Relaxed structures from a DFT study of gaseous Ta(NtBu)(NMe2); name: (tert-butylimido)(dimethylamido)tantalum

They can include metastable forms and fragments. An ion may have rearranged or come apart. Learned potentials proposed many of the starting structures.

The neutral form of Ta(NtBu)(NMe2) (6 C, 15 H, 2 N and 1 Ta atoms, singlet), relaxed in ωB97X-D3(BJ):
24
pbc="F F F"
Ta -1.392 -1.069 0.994
C 2.142 -0.488 -0.581
C 0.824 -0.85 -1.279
C 0.385 0.286 -2.215
C 0.986 -2.154 -2.072
N -0.196 -1.041 -0.274
H 2.028 0.441 -0.001
H 2.948 -0.341 -1.319
H 2.44 -1.289 0.112
H 1.136 0.456 -3.003
H 0.255 1.222 -1.65
H -0.576 0.039 -2.691
H 0.036 -2.428 -2.556
H 1.28 -2.975 -1.401
H 1.758 -2.044 -2.851
C -0.696 1.921 1.644
N -1.417 0.681 1.837
C -2.402 0.722 2.912
H -1.387 2.747 1.393
H 0.022 1.805 0.823
H -0.144 2.206 2.558
H -1.93 0.927 3.89
H -3.181 1.482 2.724
H -2.923 -0.254 3.007

The cation of Ta(NtBu)(NMe2) (6 C, 15 H, 2 N and 1 Ta atoms, charge +1, doublet), relaxed in ωB97X-D3(BJ):
24
pbc="F F F"
Ta -1.424 -1.094 1.009
C 2.112 -0.464 -0.523
C 0.801 -0.811 -1.239
C 0.35 0.33 -2.159
C 0.938 -2.123 -2.024
N -0.228 -1.011 -0.227
H 2.013 0.466 0.057
H 2.914 -0.322 -1.262
H 2.411 -1.273 0.16
H 1.101 0.494 -2.946
H 0.231 1.269 -1.598
H -0.608 0.087 -2.643
H -0.01 -2.386 -2.516
H 1.236 -2.948 -1.359
H 1.709 -2.013 -2.801
C -0.622 1.878 1.561
N -1.361 0.641 1.762
C -2.358 0.68 2.838
H -1.314 2.697 1.306
H 0.094 1.743 0.742
H -0.076 2.149 2.479
H -1.889 0.881 3.814
H -3.137 1.432 2.637
H -2.881 -0.301 2.933

The anion of Ta(NtBu)(NMe2) (6 C, 15 H, 2 N and 1 Ta atoms, charge -1, doublet), relaxed in ωB97X-D3(BJ):
24
pbc="F F F"
Ta 0.277 0.745 -1.481
C -0.497 2.036 2.311
C 0.401 0.941 1.705
C 1.824 1.079 2.278
C -0.164 -0.443 2.081
N 0.443 1.093 0.281
H -0.109 3.028 2.033
H -0.546 1.965 3.414
H -1.516 1.948 1.901
H 2.475 0.302 1.844
H 2.242 2.059 1.999
H 1.835 0.983 3.38
H -1.179 -0.553 1.666
H 0.467 -1.233 1.642
H -0.209 -0.59 3.176
C -0.364 -0.757 -4.047
N -0.378 -0.852 -2.601
C -0.877 -2.126 -2.151
H -1.38 -0.864 -4.485
H 0.282 -1.532 -4.514
H 0.026 0.227 -4.368
H -1.92 -2.313 -2.492
H -0.874 -2.168 -1.049
H -0.26 -2.975 -2.522
